Relaxed point defects in CuAl2Se4 (I-42m)

Each is one defect in a periodic cell, named by the atoms that it adds and removes. Nearby atoms may have rearranged, and its site needn't be the most stable one. Unless it was free, the lattice is the bulk crystal's, which may come from another functional.

One Se vacancy (Al16Cu8Se31), relaxed in r2SCAN:
55
Lattice="-10.6011 0 0 5.3006 5.3006 11.65 0 21.2023 23.3" pbc="T T T"
Al -5.306 2.612 2.945
Se -6.66 3.946 4.375
Se -1.258 4.022 4.431
Cu -7.657 2.948 6.243
Se -4.034 4.027 7.263
Se 1.205 4.085 7.291
Se -6.578 6.572 7.263
Se -1.26 6.592 7.264
Al -2.644 5.306 8.743
Al 2.634 5.325 8.772
Al -10.59 7.966 8.762
Se -3.896 6.71 10.225
Se 1.377 6.7 10.275
Se -6.692 9.204 10.254
Se -1.367 9.239 10.255
Cu -5.293 5.312 11.551
Cu 0.008 10.614 11.679
Se 3.863 6.596 13.009
Se -1.4 6.716 13.016
Se -3.889 9.205 13.016
Se 1.371 9.246 13.144
Al -5.753 8.369 14.12
Al -2.693 10.6 14.595
Al -5.33 13.251 14.621
Al 2.58 10.66 14.664
Al 0.055 13.185 14.664
Se -4.059 11.857 16.087
Se 1.268 11.873 16.207
Cu -2.685 13.234 17.506
Cu -7.871 13.336 17.502
Se 1.287 14.646 18.914
Se -4.032 14.658 18.911
Se -1.22 17.111 18.941
Se -6.548 17.175 18.911
Al 0.002 13.262 20.393
Al -7.94 15.917 20.412
Al -2.659 15.898 20.431
Al -5.309 18.548 20.431
Al 0.021 18.54 20.422
Se -3.906 17.3 21.919
Se 1.395 17.283 21.925
Se -6.702 19.815 21.904
Se -1.407 19.799 21.881
Cu -0.042 15.926 23.311
Cu -5.281 21.164 23.311
Se 1.292 19.768 24.659
Se -1.423 17.279 24.785
Se 3.942 17.277 24.794
Se -3.927 19.784 24.785
Al -7.536 20.754 25.77
Al -2.655 21.177 26.271
Se 4.018 19.949 27.731
Se -1.169 20.038 27.739
Se -4.049 22.448 27.736
Cu -2.672 23.822 29.156
